Relaxed structures: Cmcm YSi(111) on R-3m Ba3V2O8(01-15)

2 cells of YSi(111) on 1 of Ba3V2O8(01-15), with [10-1] along [2-1-10]; the film is strained by +1.5% and −1.3% in the plane and +0.1% along its normal. The learned potential PET-MAD placed the film on the substrate, for up to three pairs of terminations. DFT then relaxed up to 6 Å on each side of the interface, with the rest of the substrate held and the rest of the film rigid, and the same atoms of each slab alone.

The interface (18 Ba, 48 O, 20 Si, 12 V and 20 Y atoms), relaxed in r2SCAN+rVV10:
118
Lattice="5.7508 0 0 -2.8754 10.9198 0 0 0 46.08" pbc="T T F"
O 0.005 1.685 6.959
O 1.44 4.971 7.143
O 4.306 4.975 7.143
O 2.87 9.807 7.495
Ba 2.873 2.95 8.031
V -0.002 5.225 7.985
V 0 0.516 8.125
Ba 2.875 7.049 8.06
Ba 0.002 9.553 8.167
O 0.001 6.923 8.406
O 1.432 0.756 9.079
O 4.321 0.764 9.078
O -0.006 4.279 9.414
O 2.874 5.631 10.192
O -1.469 8.738 10.226
O 1.464 8.743 10.232
O 2.873 2.865 10.732
Ba 0 2.405 11.167
V 2.875 8.971 11.178
Ba -0.003 6.66 11.251
Ba 2.877 0.108 11.414
V 2.875 4.448 11.41
O 2.876 10.573 11.787
O 1.476 4.647 12.378
O 4.274 4.647 12.378
O 2.875 7.875 12.469
O 1.476 1.613 13.442
O 4.274 1.613 13.442
O 0 9.305 13.351
O 0 6.591 14.04
V 2.875 1.847 14.41
Ba 2.875 6.184 14.447
Ba 2.875 10.482 14.528
Ba 0 3.862 14.609
V 0 8.198 14.646
O 2.875 3.454 15.016
O -1.399 8.433 15.614
O 1.399 8.433 15.614
O 2.875 0.741 15.705
O 0 2.171 16.587
O -1.399 5.398 16.678
O 1.399 5.398 16.678
O 2.875 10.376 17.276
V 0 5.633 17.646
Ba 0 9.969 17.683
Ba 2.875 3.348 17.764
Ba 2.875 7.647 17.845
V 0 1.064 17.882
O 0 7.24 18.253
O 1.399 1.299 18.85
O 4.352 1.299 18.85
O 0 4.526 18.941
O 2.875 5.956 19.823
O -1.476 9.184 19.914
O 1.476 9.184 19.914
O 2.841 3.26 20.511
Ba 0.009 2.827 20.88
V 2.879 9.409 20.883
Ba -0.015 7.155 21.029
Ba 2.871 0.5 21.06
V 2.871 4.86 21.122
O 0.024 0.091 21.491
O 1.498 5.113 22.137
O 4.279 5.07 22.084
O 2.928 8.293 22.164
O 4.265 2.164 23.032
O 0.288 9.733 23.055
O 1.424 2.095 23.163
O -0.246 7.125 23.783
V 2.888 2.287 24.049
Ba 2.925 6.596 24.146
Ba 5.582 0.009 24.22
Ba -0.008 4.235 24.268
V 0.044 8.718 24.395
O 2.909 3.772 24.945
O 3.066 1.083 25.225
O 1.552 8.598 25.274
O -1.191 9.382 25.4
Y 3.093 2.413 27.127
Si 0.216 1.756 27.188
Si -1.217 6.906 27.179
Y 1.668 7.87 27.409
Y -1.159 10.045 27.647
Y 0.23 4.582 28.124
Si 3.079 5.281 28.101
Si 1.718 10.842 28.088
Si 3.3 1.016 29.886
Si 1.865 6.432 29.964
Y 0.448 1.663 30.091
Y -1.002 7.141 30.092
Y 3.382 3.872 30.714
Y 1.975 9.352 30.674
Si -0.891 10.032 30.805
Si 0.522 4.535 30.924
Si 0.699 0.241 32.675
Si -0.739 5.701 32.675
Y 3.598 0.91 32.854
Y 2.161 6.37 32.854
Y 0.806 3.132 33.457
Y -0.632 8.592 33.457
Si 3.705 3.799 33.635
Si 2.267 9.259 33.635
Si 2.459 4.957 35.423
Si 1.022 10.416 35.423
Y 1.032 0.164 35.605
Y -0.405 5.624 35.605
Y 4.002 2.376 36.189
Y 2.564 7.836 36.189
Si 1.135 3.073 36.365
Si -0.303 8.532 36.365
Si -0.118 4.17 38.264
Y 2.782 4.918 38.324
Si -1.555 9.63 38.264
Y 1.345 10.378 38.324
Y 1.357 1.696 38.892
Y -0.08 7.156 38.892
Si 4.193 2.358 39.13
Si 2.755 7.818 39.13

The strained slab of Cmcm YSi(111) alone (20 Si and 20 Y atoms), relaxed in r2SCAN+rVV10:
40
Lattice="5.7508 0 0 -2.8754 10.9198 0 0 0 25.6" pbc="T T F"
Si 0.282 1.652 6.811
Si -1.156 7.112 6.811
Y 3.145 2.346 7.045
Y 1.707 7.805 7.045
Y 0.278 4.577 7.617
Y -1.16 10.037 7.617
Si 3.163 5.323 7.668
Si 1.726 10.783 7.668
Si 3.35 0.976 9.581
Si 1.912 6.436 9.581
Y 0.488 1.659 9.742
Y -0.95 7.119 9.742
Y 3.45 3.877 10.329
Y 2.012 9.336 10.33
Si 0.582 4.535 10.515
Si -0.856 9.995 10.515
Si 0.762 0.223 12.319
Si -0.676 5.683 12.319
Y 3.661 0.892 12.498
Y 2.224 6.352 12.498
Y 0.869 3.114 13.1
Y -0.569 8.574 13.1
Si 3.768 3.781 13.278
Si 2.33 9.241 13.278
Si 2.523 4.939 15.067
Si 1.085 10.399 15.067
Y 1.096 0.146 15.248
Y -0.342 5.606 15.248
Y 4.065 2.358 15.832
Y 2.627 7.818 15.832
Si 1.198 3.055 16.008
Si -0.24 8.514 16.008
Si -0.055 4.152 17.907
Si -1.492 9.612 17.907
Y 2.845 4.9 17.968
Y 1.408 10.36 17.968
Y 1.42 1.678 18.535
Y -0.017 7.138 18.535
Si 4.256 2.34 18.773
Si 2.818 7.8 18.773
